Relaxed surfaces of NaNbSe2 (P63/mmc)

Miller indices refer to the conventional cell with roughly a = 3.5 Å, c = 15.0 Å. A slab's termination, or an adsorbate's site, needn't be the most stable one. Unless it was free, the lattice is the bulk crystal's, which may come from another functional.

A (0001) slab (4 Na, 4 Nb and 8 Se atoms), relaxed in r2SCAN+rVV10:
16
Lattice="3.5489 0 0 0 6.1469 0 0 0 29.5929" pbc="T T F"
Na 0 6.144 7.617
Se 0 2.073 9.46
Se 1.774 5.103 9.48
Nb 0 0.017 11.096
Nb 1.774 3.059 11.093
Se 0 2.051 12.747
Se 1.774 5.122 12.734
Na 1.774 3.08 14.801
Na 0 6.14 14.792
Se 1.774 1.022 16.846
Se 0 4.098 16.859
Nb 0 0.015 18.5
Nb 1.774 3.056 18.497
Se 1.774 1 20.133
Se 0 4.117 20.113
Na 1.774 3.076 21.975

A (0001) slab (2 Na, 2 Nb and 4 Se atoms), relaxed in r2SCAN+rVV10 with the first 3 atoms held:
8
Lattice="3.5489 0 0 -1.7745 3.0734 0 0 0 27.5412" pbc="T T F"
Na 0 0 12.745
Se 0 2.049 14.796
Nb 0 0 16.438
Se 1.774 1.024 7.445
Nb 0 0 9.049
Se 1.774 1.024 10.706
Se 0 2.049 18.083
Na 0 0 20.153
